Relaxed structures from a DFT study of a Ga dangling bond (backed by three N) near the interface of Si3N4 on the polar faces of GaN

They can include metastable forms and reference structures, such as a clean host or a free molecule. Learned potentials proposed many of the starting structures, and made any amorphous part.

A reaction's end (Ga75H22N146Si50, net moment 1 μB), relaxed in r2SCAN under constraints:
293
Lattice="11.4786 0 0 -0.4415 11.4701 0 -0.2932 -0.2245 23.9293" pbc="T T T"
H 7.244 10.304 0.023
N 10.161 1.231 0.445
N 0.034 6.629 0.544
N 9.184 4.404 0.686
N 1.687 0.433 0.841
N 6.993 1.966 0.797
N 3.839 2.714 0.839
N 0.763 3.566 0.837
N 6.132 4.981 0.764
N 2.168 8.857 0.831
N 10.539 9.636 0.783
N 4.303 11.091 0.782
N 3.058 5.777 0.863
N 8.304 7.356 0.926
N 5.265 8.079 0.893
N 7.418 10.405 1.012
Ga 8.738 2.499 1.251
Ga 10.135 7.84 1.347
Ga 9.233 10.973 1.317
Ga 6.529 0.274 1.448
Ga 0.403 1.679 1.359
Ga 5.692 3.172 1.408
Ga 10.951 4.875 1.419
Ga 4.753 6.262 1.413
Ga 1.785 7.03 1.365
Ga 0.842 10.183 1.386
Ga 3.373 0.902 1.455
Ga 2.584 4.086 1.464
Ga 7.846 5.561 1.458
Ga 3.917 9.339 1.493
Ga 6.999 8.615 1.559
N 0.357 1.743 3.337
N 8.797 2.506 3.269
N 10.968 4.834 3.339
N 10.107 7.849 3.309
N 9.221 10.939 3.297
N 6.533 0.198 3.401
N 3.474 0.95 3.405
N 5.654 3.262 3.368
N 2.571 4.004 3.407
N 7.875 5.552 3.379
N 4.815 6.319 3.383
N 1.694 7.092 3.351
N 3.91 9.366 3.412
N 0.816 10.125 3.36
N 7.002 8.615 3.463
Ga 1.682 0.452 3.988
Ga 10.092 1.239 3.991
Ga 7.013 1.998 3.959
Ga 3.901 2.736 4.028
Ga 0.803 3.511 3.997
Ga 9.211 4.269 3.981
Ga 6.102 5.032 4.019
Ga 3.025 5.809 3.982
Ga -0.051 6.604 4.015
Ga 8.352 7.337 4.015
Ga 2.122 8.864 4.022
Ga 10.532 9.649 3.975
Ga 7.456 10.43 4.006
Ga 5.229 8.085 4.058
Ga 4.344 11.159 4.056
N 7.008 1.99 5.93
N 9.215 4.278 5.931
N 3.022 5.808 5.947
N 10.53 9.651 5.935
N 1.688 0.46 5.961
N 10.094 1.226 5.954
N 3.903 2.746 5.979
N 0.809 3.513 5.953
N 6.115 5.037 5.96
N -0.065 6.586 5.962
N 8.344 7.348 5.956
N 5.226 8.099 5.992
N 2.131 8.879 5.972
N 7.454 10.418 5.958
N 4.343 11.163 6
Ga 6.56 0.212 6.6
Ga 3.446 0.969 6.622
Ga 0.38 1.733 6.623
Ga 8.764 2.495 6.585
Ga 5.676 3.248 6.59
Ga 2.577 4.027 6.599
Ga 10.979 4.792 6.588
Ga 7.885 5.557 6.562
Ga 4.783 6.304 6.6
Ga 1.713 7.089 6.595
Ga 10.104 7.882 6.601
Ga 7.004 8.627 6.576
Ga 3.895 9.375 6.615
Ga 0.809 10.155 6.623
Ga 9.217 10.914 6.609
N 8.76 2.5 8.537
N 5.673 3.243 8.54
N 10.992 4.796 8.539
N 7.882 5.571 8.498
N 4.787 6.294 8.547
N 1.718 7.093 8.537
N 6.996 8.63 8.519
N 6.546 0.198 8.563
N 3.445 0.974 8.579
N 0.391 1.729 8.596
N 2.577 4.022 8.558
N 10.111 7.91 8.55
N 3.893 9.364 8.556
N 0.819 10.154 8.597
N 9.217 10.913 8.568
Ga 9.205 4.305 9.126
Ga -0.054 6.605 9.139
Ga 8.336 7.36 9.121
Ga 5.234 8.088 9.143
Ga 10.087 1.231 9.197
Ga 6.996 1.982 9.19
Ga 3.905 2.759 9.207
Ga 0.829 3.517 9.237
Ga 6.131 5.025 9.154
Ga 3.012 5.803 9.203
Ga 2.135 8.863 9.227
Ga 7.447 10.4 9.185
Ga 4.316 11.15 9.182
Ga 1.708 0.448 9.289
Ga 10.546 9.685 9.286
N 9.195 4.345 11.05
N 8.347 7.384 11.036
N 10.068 1.246 11.132
N 6.146 4.999 11.103
N 3.002 5.795 11.149
N -0.059 6.641 11.058
N 5.244 8.055 11.08
N 7.436 10.394 11.148
N 4.266 11.112 11.125
N 6.997 1.961 11.158
N 3.919 2.774 11.161
N 0.813 3.532 11.229
N 2.148 8.833 11.184
N 1.723 0.43 11.284
N 10.557 9.748 11.32
Ga 10.955 4.874 11.65
Ga 6.483 0.15 11.712
Ga 8.78 2.566 11.697
Ga 7.874 5.631 11.714
Ga 4.794 6.255 11.704
Ga 10.093 7.903 11.734
Ga 7 8.592 11.705
Ga 5.688 3.235 11.777
Ga 1.677 7.05 11.818
Ga 3.932 9.292 11.759
Ga 3.486 1.008 11.86
Ga 0.356 1.719 11.879
Ga 2.591 4.032 11.92
Ga 9.128 11.007 11.872
Ga 0.93 10.101 12.015
H 2.331 2.369 13.216
H 0.105 1.485 13.401
N 6.113 -0.088 13.532
H 4.037 1.147 13.494
N 8.941 2.951 13.549
N 10.793 5.197 13.585
N 8.081 5.776 13.631
N 5.006 6.104 13.604
N 10 7.818 13.632
N 6.985 8.277 13.594
N 1.405 7.121 13.743
N 4.058 8.677 13.748
N 5.588 3.154 13.844
N 2.953 4.309 13.811
N 9.027 -0.014 13.931
H -0.017 4.53 14
N 1.572 9.813 13.962
H 6.559 3.375 14.089
Si 9.147 4.57 14.08
H 4.268 9.615 14.125
Si 8.402 7.417 14.15
Si 5.496 7.612 14.197
Si -0.217 6.832 14.266
Si 4.594 4.642 14.361
Si 5.519 1.266 14.499
H 0.442 2.648 14.456
Si 2.387 8.33 14.485
H 9.329 10.965 14.477
Si 6.959 11.157 14.617
Si 8.81 1.707 14.703
N 7.218 1.357 15.234
N 0.545 3.39 15.154
Si 2.167 3.892 15.283
Si 0.891 10.59 15.254
N 1.511 0.798 15.502
N 9.198 4.326 15.748
N 10.667 10.63 15.68
N 3.368 2.72 15.834
N 4.636 0.417 15.897
N 10.077 1.827 15.908
N 5.694 7.637 15.908
N 8.471 7.849 15.859
N 6.594 10.161 15.934
N -0.384 6.78 16.017
N 4.721 4.813 16.091
Si 10.601 3.449 16.174
N 2.804 8.032 16.174
Si -0.119 0.795 16.276
Si 3.015 1.157 16.277
H 9.042 5.117 16.359
N 1.958 5.242 16.403
Si 7.04 8.576 16.446
Si 9.808 7.576 16.9
Si 4.376 7.914 16.905
N 1.291 10.023 16.898
Si 5.268 10.848 16.916
H 6.403 2.017 17.037
Si 4.541 3.317 16.973
Si 3.458 5.376 17.205
Si 0.501 5.741 17.155
Si -0.363 10.19 17.302
N 4.251 9.56 17.54
N 11.071 4.197 17.613
Si 2.512 9.158 17.605
N 5.693 2.328 17.707
H 6.812 6.035 17.84
N 2.589 1.34 17.925
N 10.307 8.905 17.944
N -0.15 0.308 18.002
N 9.399 6.425 18.091
N 4.069 6.681 18.103
N 6.858 0.104 18.172
N 3.502 3.979 18.191
N 7.09 8.75 18.159
H 2.041 0.6 18.336
H 8.743 2.127 18.65
N 0.607 6.734 18.591
Si 7.928 5.981 18.797
Si 2.671 2.716 18.936
Si 7.374 10.345 18.882
Si 5.92 1.258 19.147
N 9.64 2.193 19.124
Si 10.062 3.874 19.053
N 8.356 4.415 19.336
N 2.107 8.838 19.339
Si 10.361 0.674 19.421
Si 10.568 6.5 19.375
N 8.98 10.659 19.508
Si 10.113 9.285 19.648
Si 6.504 8.112 19.724
Si 4.279 6.265 19.828
Si 1.607 7.256 19.944
N 4.979 -0.076 19.953
N 1.295 3.016 19.963
N 3.807 2.291 20.126
N 10.928 4.965 20.078
N 5.429 4.89 20.167
N 2.567 5.847 20.272
N 7.501 6.848 20.252
N 9.902 7.759 20.321
N 4.896 7.911 20.277
N 6.641 9.742 20.321
N 6.399 2.463 20.362
Si 7.116 4.026 20.436
N 2.143 0.309 20.509
Si 1.125 4.641 20.613
N -0.026 9.879 20.602
Si 1.719 10.053 20.586
Si 3.777 0.73 20.797
Si 4.896 3.356 20.755
Si 4.782 9.727 20.806
N 10.989 0.927 21.137
Si 1.13 1.588 21.055
H -0.386 10.692 21.118
Si 8.697 7.362 21.474
H 0.168 8.223 21.523
N 0.708 7.358 21.564
N 3.139 9.867 21.68
Si 7.262 10.085 21.92
N 8.364 0.277 22.149
N 7.365 4.291 22.174
N 0.775 4.822 22.323
N 8.207 8.737 22.324
N 4.52 3.628 22.414
N 9.549 6.018 22.366
N 5.531 10.138 22.408
H 7.564 0.815 22.504
N 4.079 0.931 22.474
Si 9.804 1.252 22.501
N 1.676 2.293 22.538
N 10.122 3.027 22.521
H 5.498 6.114 22.562
Si -0.16 6.231 22.651
Si 8.97 4.389 22.838
Si 5.788 4.716 22.943
Si 3.429 2.399 23.047
Si 0.382 3.345 23.044
Si 4.052 10.82 22.962
H 1.933 8.632 23.738
H 10.175 9.396 23.691
H 7.957 7.288 23.845
H 5.01 7.911 23.803

A reaction's end (Ga75H22N146Si50, net moment 1 μB), relaxed in r2SCAN:
293
Lattice="11.4786 0 0 -0.4415 11.4701 0 -0.2932 -0.2245 23.9293" pbc="T T T"
H 7.222 10.302 0.017
N 10.16 1.231 0.433
N 0.033 6.631 0.538
N 9.182 4.405 0.681
N 1.685 0.432 0.83
N 6.989 1.966 0.787
N 3.837 2.714 0.841
N 0.76 3.566 0.835
N 6.131 4.98 0.765
N 2.166 8.857 0.822
N 10.537 9.634 0.771
N 4.3 11.091 0.781
N 3.057 5.775 0.853
N 8.301 7.355 0.918
N 5.261 8.077 0.885
N 7.412 10.403 1.003
Ga 8.734 2.498 1.247
Ga 10.132 7.84 1.341
Ga 9.229 10.971 1.305
Ga 6.528 0.276 1.448
Ga 0.401 1.676 1.354
Ga 5.691 3.17 1.409
Ga 10.947 4.876 1.417
Ga 4.749 6.262 1.411
Ga 1.784 7.029 1.358
Ga 0.839 10.182 1.377
Ga 3.369 0.9 1.455
Ga 2.582 4.087 1.464
Ga 7.846 5.561 1.458
Ga 3.915 9.336 1.487
Ga 6.995 8.613 1.552
N 0.352 1.739 3.33
N 8.792 2.505 3.26
N 10.963 4.831 3.334
N 1.69 7.086 3.341
N 10.102 7.844 3.301
N 9.215 10.936 3.283
N 6.529 0.196 3.398
N 3.47 0.946 3.403
N 5.65 3.259 3.367
N 2.568 4.001 3.404
N 7.871 5.548 3.375
N 4.811 6.315 3.379
N 3.907 9.362 3.405
N 0.811 10.121 3.352
N 6.998 8.61 3.454
Ga 1.677 0.448 3.98
Ga 10.084 1.234 3.978
Ga 7.011 1.996 3.954
Ga 3.897 2.732 4.024
Ga 0.797 3.509 3.988
Ga 9.207 4.266 3.977
Ga 6.099 5.029 4.014
Ga 3.021 5.806 3.977
Ga -0.056 6.601 4.007
Ga 8.348 7.334 4.01
Ga 2.118 8.858 4.008
Ga 10.524 9.644 3.962
Ga 7.454 10.425 3.997
Ga 5.227 8.081 4.051
Ga 4.34 11.155 4.05
N 10.083 1.219 5.943
N 7.004 1.986 5.926
N 0.803 3.511 5.944
N 9.21 4.272 5.93
N 3.019 5.803 5.943
N 10.519 9.642 5.923
N 1.683 0.454 5.959
N 3.897 2.739 5.982
N 6.111 5.03 5.958
N -0.07 6.579 5.955
N 8.336 7.34 5.952
N 5.225 8.09 5.986
N 2.127 8.867 5.957
N 7.45 10.408 5.95
N 4.339 11.155 6
Ga 6.563 0.206 6.583
Ga 3.442 0.96 6.613
Ga 0.366 1.733 6.598
Ga 8.759 2.491 6.578
Ga 5.674 3.243 6.58
Ga 2.568 4.024 6.586
Ga 10.973 4.788 6.583
Ga 7.88 5.55 6.559
Ga 4.78 6.296 6.594
Ga 1.706 7.08 6.584
Ga 10.096 7.871 6.589
Ga 7.001 8.622 6.571
Ga 3.889 9.36 6.596
Ga 0.8 10.138 6.593
Ga 9.21 10.907 6.6
N 8.751 2.497 8.536
N 5.668 3.238 8.54
N 10.986 4.788 8.54
N 7.874 5.561 8.501
N 4.783 6.282 8.546
N 1.712 7.084 8.531
N 10.1 7.893 8.542
N 6.992 8.625 8.521
N 3.887 9.342 8.543
N 6.554 0.194 8.552
N 3.442 0.958 8.602
N 0.368 1.735 8.574
N 2.567 4.022 8.554
N 0.804 10.127 8.565
N 9.208 10.905 8.568
Ga 9.2 4.299 9.124
Ga -0.06 6.598 9.131
Ga 8.329 7.349 9.117
Ga 5.234 8.072 9.136
Ga 4.345 11.113 9.129
Ga 1.652 0.425 9.204
Ga 10.072 1.225 9.187
Ga 6.993 1.977 9.181
Ga 3.9 2.774 9.172
Ga 0.823 3.513 9.23
Ga 6.127 5.018 9.155
Ga 3.008 5.803 9.194
Ga 2.126 8.853 9.21
Ga 7.442 10.393 9.19
Ga 10.534 9.663 9.269
N 8.338 7.37 11.037
N 10.057 1.239 11.135
N 9.194 4.338 11.055
N 6.136 4.977 11.115
N 3.002 5.797 11.148
N -0.061 6.631 11.056
N 5.245 8.037 11.078
N 4.301 11.068 11.108
N 1.665 0.404 11.21
N 6.993 1.962 11.157
N 3.896 2.756 11.182
N 0.826 3.523 11.237
N 2.143 8.83 11.175
N 7.417 10.398 11.171
N 10.55 9.729 11.309
Ga 3.447 0.934 11.449
Ga 10.956 4.867 11.648
Ga 6.486 0.173 11.739
Ga 8.776 2.563 11.699
Ga 7.869 5.619 11.718
Ga 4.795 6.245 11.706
Ga 10.086 7.89 11.727
Ga 6.998 8.583 11.702
Ga 0.334 1.715 11.84
Ga 5.681 3.214 11.778
Ga 1.668 7.049 11.814
Ga 3.924 9.252 11.75
Ga 2.585 4.064 11.927
Ga 9.133 10.987 11.86
Ga 0.909 10.082 12.004
H 0.263 1.515 13.383
N 6.088 0.092 13.584
H 3.366 0.762 13.592
H 3.273 1.516 13.58
N 8.956 2.94 13.558
N 10.797 5.199 13.587
N 8.082 5.768 13.64
N 5.008 6.098 13.608
N 9.997 7.815 13.629
N 6.985 8.278 13.596
N 1.404 7.132 13.743
N 4.068 8.674 13.75
N 2.967 4.239 13.803
N 5.593 3.131 13.909
N 9.023 -0.007 13.951
H -0.008 4.536 14.001
N 1.6 9.828 13.968
H 6.57 3.407 14.081
Si 9.157 4.567 14.085
H 4.27 9.609 14.136
Si 8.403 7.414 14.152
Si 5.502 7.603 14.201
Si -0.217 6.836 14.267
Si 4.564 4.651 14.371
H 0.458 2.662 14.452
Si 2.392 8.332 14.49
H 9.318 10.949 14.489
Si 6.964 11.175 14.633
Si 5.716 1.394 14.696
Si 8.882 1.704 14.723
N 0.563 3.402 15.151
Si 2.182 3.906 15.28
Si 0.909 10.588 15.267
N 7.324 1.376 15.355
N 1.547 0.796 15.526
N 10.685 10.643 15.684
N 9.215 4.319 15.753
N 4.685 0.483 15.934
N 10.133 1.834 15.916
N 3.375 2.735 15.864
N 5.7 7.641 15.912
N 8.473 7.858 15.859
N 6.582 10.167 15.928
N -0.384 6.788 16.017
N 4.709 4.836 16.099
Si 10.63 3.461 16.179
N 2.812 8.031 16.177
Si -0.078 0.798 16.298
Si 3.035 1.177 16.318
H 9.052 5.107 16.366
N 1.957 5.258 16.398
Si 7.043 8.582 16.447
Si 9.808 7.581 16.902
Si 4.383 7.921 16.908
N 1.296 10.015 16.907
Si 5.279 10.857 16.941
Si 4.544 3.349 17
H 6.463 2.103 17.115
Si 3.445 5.398 17.213
Si 0.504 5.754 17.158
Si -0.357 10.189 17.308
N 4.251 9.572 17.534
N 11.087 4.208 17.618
Si 2.516 9.154 17.616
N 5.705 2.379 17.744
H 6.818 6.037 17.837
N 10.303 8.911 17.945
N -0.13 0.307 18.014
N 2.594 1.351 17.951
N 9.403 6.428 18.091
N 4.068 6.697 18.112
N 6.857 0.119 18.183
N 3.49 4.004 18.206
N 7.089 8.766 18.157
H 2.051 0.609 18.367
N 0.612 6.747 18.591
H 8.745 2.134 18.666
Si 7.932 5.983 18.798
Si 7.377 10.357 18.89
Si 2.674 2.733 18.953
N 9.655 2.2 19.115
Si 10.069 3.882 19.056
Si 5.914 1.271 19.17
N 8.361 4.417 19.339
N 2.114 8.843 19.346
Si 10.371 0.68 19.426
Si 10.573 6.508 19.377
N 8.984 10.669 19.505
Si 6.507 8.12 19.726
Si 10.113 9.291 19.651
Si 4.283 6.27 19.837
N 4.978 -0.071 19.955
N 1.3 3.024 19.973
Si 1.61 7.263 19.952
N 3.825 2.294 20.123
N 10.935 4.974 20.077
N 5.433 4.894 20.168
N 7.503 6.854 20.248
N 2.571 5.855 20.278
N 9.902 7.766 20.32
N 4.9 7.918 20.28
N 6.644 9.749 20.322
N 6.41 2.466 20.383
Si 7.122 4.033 20.444
N 2.145 0.315 20.514
Si 1.128 4.649 20.622
N -0.024 9.884 20.601
Si 1.722 10.059 20.592
Si 3.778 0.735 20.803
Si 4.904 3.362 20.767
Si 4.784 9.73 20.813
N 10.993 0.929 21.137
Si 1.131 1.592 21.063
H -0.384 10.698 21.118
Si 8.699 7.366 21.475
H 0.168 8.228 21.524
N 0.708 7.364 21.563
N 3.141 9.874 21.682
Si 7.264 10.093 21.923
N 8.363 0.284 22.141
N 7.365 4.303 22.177
N 0.776 4.827 22.325
N 8.21 8.743 22.317
N 4.517 3.636 22.418
N 9.55 6.022 22.36
N 5.532 10.145 22.407
H 7.564 0.823 22.498
N 4.082 0.938 22.476
Si 9.805 1.255 22.504
N 1.678 2.299 22.54
N 10.123 3.032 22.514
H 5.496 6.117 22.563
Si -0.16 6.235 22.654
Si 8.971 4.393 22.839
Si 5.788 4.722 22.949
Si 0.381 3.349 23.046
Si 4.053 10.826 22.966
Si 3.429 2.404 23.052
H 1.933 8.63 23.73
H 10.174 9.394 23.679
H 7.951 7.281 23.837
H 5.005 7.906 23.794

A reaction's end (Ga75H22N146Si50, net moment 1 μB), relaxed in r2SCAN:
293
Lattice="11.4786 0 0 -0.4415 11.4701 0 -0.2932 -0.2245 23.9293" pbc="T T T"
H 7.225 10.31 0.022
N 10.161 1.226 0.447
N 0.038 6.622 0.531
N 9.183 4.397 0.681
N 1.686 0.43 0.833
N 6.994 1.961 0.789
N 3.842 2.71 0.83
N 0.766 3.561 0.828
N 6.13 4.975 0.751
N 2.168 8.854 0.823
N 10.539 9.632 0.775
N 4.303 11.088 0.779
N 3.059 5.773 0.853
N 8.304 7.351 0.918
N 5.265 8.075 0.886
N 7.415 10.402 1.009
Ga 8.738 2.495 1.25
Ga 10.136 7.834 1.335
Ga 9.232 10.967 1.313
Ga 6.528 0.273 1.449
Ga 3.372 0.899 1.449
Ga 0.405 1.676 1.356
Ga 5.693 3.168 1.402
Ga 10.953 4.87 1.409
Ga 7.845 5.557 1.448
Ga 4.753 6.259 1.404
Ga 1.786 7.026 1.356
Ga 0.842 10.18 1.378
Ga 2.586 4.083 1.455
Ga 3.917 9.334 1.487
Ga 6.999 8.611 1.552
N 0.355 1.741 3.33
N 8.794 2.504 3.264
N 10.967 4.832 3.329
N 1.692 7.09 3.341
N 10.105 7.846 3.298
N 9.218 10.937 3.29
N 6.531 0.198 3.398
N 3.472 0.948 3.398
N 5.653 3.26 3.36
N 2.57 4.002 3.397
N 7.872 5.549 3.369
N 4.814 6.317 3.374
N 3.908 9.364 3.404
N 0.814 10.123 3.352
N 7 8.613 3.455
Ga 1.68 0.45 3.981
Ga 10.09 1.236 3.984
Ga 7.01 1.997 3.956
Ga 3.899 2.735 4.021
Ga 0.803 3.51 3.988
Ga 9.209 4.269 3.973
Ga 6.1 5.03 4.012
Ga 3.023 5.807 3.974
Ga -0.053 6.603 4.005
Ga 8.35 7.335 4.006
Ga 2.12 8.862 4.013
Ga 10.529 9.646 3.966
Ga 7.454 10.427 4
Ga 5.227 8.083 4.051
Ga 4.341 11.157 4.05
N 10.089 1.226 5.946
N 7.003 1.991 5.925
N 0.807 3.515 5.942
N 9.212 4.279 5.923
N 3.019 5.808 5.938
N 8.339 7.348 5.947
N 10.524 9.65 5.924
N 1.685 0.46 5.951
N 3.899 2.746 5.97
N 6.11 5.036 5.953
N -0.068 6.587 5.951
N 5.223 8.099 5.984
N 2.128 8.879 5.96
N 7.449 10.418 5.951
N 4.339 11.162 5.992
Ga 6.556 0.212 6.593
Ga 3.443 0.968 6.615
Ga 0.377 1.736 6.611
Ga 8.76 2.497 6.575
Ga 5.67 3.247 6.586
Ga 2.574 4.027 6.592
Ga 10.978 4.793 6.579
Ga 7.88 5.558 6.553
Ga 4.78 6.304 6.593
Ga 1.71 7.09 6.585
Ga 10.099 7.881 6.59
Ga 7 8.629 6.57
Ga 3.89 9.375 6.608
Ga 0.804 10.153 6.61
Ga 9.212 10.914 6.6
N 8.754 2.505 8.526
N 5.663 3.243 8.537
N 2.575 4.025 8.55
N 10.99 4.799 8.53
N 7.873 5.574 8.49
N 4.783 6.296 8.539
N 1.714 7.096 8.526
N 10.103 7.91 8.538
N 6.99 8.636 8.514
N 3.887 9.365 8.548
N 6.542 0.202 8.554
N 3.442 0.971 8.569
N 0.385 1.736 8.58
N 0.81 10.152 8.577
N 9.207 10.915 8.559
Ga 9.202 4.311 9.111
Ga 6.122 5.025 9.147
Ga -0.058 6.611 9.128
Ga 8.329 7.363 9.111
Ga 5.228 8.09 9.136
Ga 10.083 1.234 9.178
Ga 6.991 1.985 9.179
Ga 3.892 2.754 9.21
Ga 0.829 3.521 9.229
Ga 3.008 5.807 9.193
Ga 2.126 8.868 9.217
Ga 7.437 10.406 9.184
Ga 4.314 11.15 9.177
Ga 1.699 0.447 9.269
Ga 10.54 9.686 9.273
N 9.196 4.357 11.032
N -0.062 6.651 11.046
N 8.337 7.389 11.026
N 10.059 1.252 11.114
N 6.134 4.995 11.1
N 2.999 5.812 11.139
N 5.238 8.057 11.074
N 4.276 11.106 11.116
N 1.701 0.432 11.238
N 6.994 1.97 11.15
N 3.892 2.759 11.165
N 0.824 3.538 11.224
N 2.135 8.848 11.175
N 7.42 10.407 11.155
N 10.543 9.749 11.3
Ga 10.961 4.882 11.637
Ga 6.469 0.169 11.722
Ga 8.78 2.58 11.673
Ga 7.867 5.634 11.698
Ga 4.79 6.262 11.701
Ga 10.085 7.908 11.725
Ga 6.993 8.598 11.697
Ga 3.92 9.294 11.741
Ga 0.346 1.72 11.835
Ga 5.664 3.224 11.751
Ga 1.671 7.065 11.812
Ga 3.465 0.966 11.868
Ga 2.601 4.058 11.912
Ga 9.126 11.011 11.851
Ga 0.908 10.118 12.008
H 3.639 1.078 13.437
H 0.202 1.527 13.368
N 8.989 2.973 13.52
N 6.126 0.045 13.576
N 10.795 5.23 13.562
N 8.072 5.783 13.613
N 5.005 6.118 13.602
N 9.986 7.834 13.624
N 6.977 8.297 13.591
N 1.4 7.15 13.734
N 4.04 8.71 13.74
N 2.96 4.273 13.784
N 9.065 0.001 13.903
N 5.621 3.156 13.861
H 6.584 3.466 14.048
H -0.019 4.557 13.991
N 1.487 9.836 13.961
Si 9.164 4.598 14.059
Si 8.394 7.422 14.141
H 4.257 9.646 14.117
Si 5.483 7.63 14.188
Si 4.557 4.654 14.343
Si -0.221 6.855 14.256
H 0.432 2.66 14.452
Si 2.353 8.379 14.48
H 9.358 10.963 14.458
Si 5.758 1.414 14.6
Si 7.011 11.182 14.621
Si 8.902 1.733 14.669
N 0.529 3.444 15.103
Si 2.168 3.884 15.243
N 7.358 1.4 15.278
Si 0.868 10.667 15.273
N 1.321 0.897 15.521
H 2.844 11.201 15.496
N 9.213 4.36 15.725
N 10.608 10.62 15.704
N 3.333 2.663 15.802
N 10.059 1.87 15.935
N 5.686 7.667 15.899
N 8.469 7.823 15.858
N 6.67 10.18 15.942
N 4.925 0.658 16.042
N -0.378 6.787 16.009
N 4.707 4.771 16.073
Si 2.917 1.087 16.203
Si 10.615 3.482 16.155
N 2.789 8.079 16.169
Si -0.211 0.785 16.321
H 9.041 5.145 16.338
N 1.969 5.244 16.38
Si 7.055 8.572 16.444
Si 4.501 3.263 16.937
Si 9.81 7.565 16.9
Si 4.363 7.941 16.891
N 1.242 10.043 16.911
Si 5.393 10.873 16.967
H 6.508 2.134 17.128
Si 0.517 5.746 17.14
Si 3.464 5.355 17.191
Si -0.406 10.177 17.306
N 4.262 9.62 17.483
N 11.083 4.197 17.606
Si 2.506 9.213 17.583
N 5.702 2.337 17.723
H 6.82 6.033 17.831
N 2.606 1.282 17.894
N -0.195 0.29 18.029
N 10.284 8.888 17.961
N 9.407 6.411 18.088
N 4.075 6.678 18.075
N 6.92 0.119 18.224
N 3.485 3.946 18.164
N 7.087 8.756 18.159
H 2.067 0.546 18.326
N 0.612 6.734 18.581
H 8.761 2.113 18.653
Si 7.936 5.969 18.789
Si 2.67 2.668 18.903
Si 7.405 10.33 18.921
Si 10.07 3.863 19.047
Si 5.922 1.248 19.177
N 9.643 2.185 19.154
N 8.36 4.403 19.327
N 2.127 8.844 19.322
Si 10.579 6.486 19.37
Si 10.356 0.66 19.454
N 8.992 10.633 19.562
Si 6.507 8.096 19.721
Si 10.125 9.264 19.666
Si 4.282 6.256 19.803
Si 1.62 7.253 19.923
N 4.993 -0.099 19.957
N 1.315 2.991 19.956
N 3.838 2.259 20.082
N 5.431 4.881 20.145
N 10.943 4.95 20.068
N 2.576 5.836 20.248
N 7.506 6.834 20.245
N 9.912 7.737 20.329
N 4.896 7.899 20.262
N 6.647 9.717 20.336
N 6.41 2.459 20.367
Si 7.122 4.023 20.432
N 2.152 0.296 20.505
Si 1.14 4.625 20.597
N -0.011 9.858 20.615
Si 1.731 10.041 20.583
Si 4.894 3.35 20.734
Si 3.786 0.712 20.791
Si 4.791 9.706 20.814
Si 1.138 1.573 21.054
H -0.371 10.671 21.131
N 10.999 0.909 21.155
Si 8.703 7.341 21.474
H 0.192 8.213 21.521
N 0.727 7.344 21.552
N 3.148 9.856 21.68
Si 7.272 10.063 21.931
N 8.37 0.258 22.161
N 7.365 4.289 22.169
N 0.789 4.807 22.309
N 8.213 8.711 22.331
N 4.514 3.622 22.392
N 9.558 5.998 22.358
N 5.537 10.121 22.416
H 7.573 0.789 22.534
N 4.087 0.924 22.466
Si 9.809 1.241 22.511
N 1.683 2.282 22.534
N 10.125 3.016 22.519
H 5.49 6.104 22.546
Si -0.148 6.217 22.636
Si 8.973 4.377 22.834
Si 5.784 4.709 22.93
Si 3.433 2.391 23.039
Si 0.387 3.336 23.035
Si 4.058 10.813 22.961
H 1.934 8.629 23.73
H 10.174 9.392 23.683
H 7.955 7.291 23.837
H 5.01 7.909 23.795
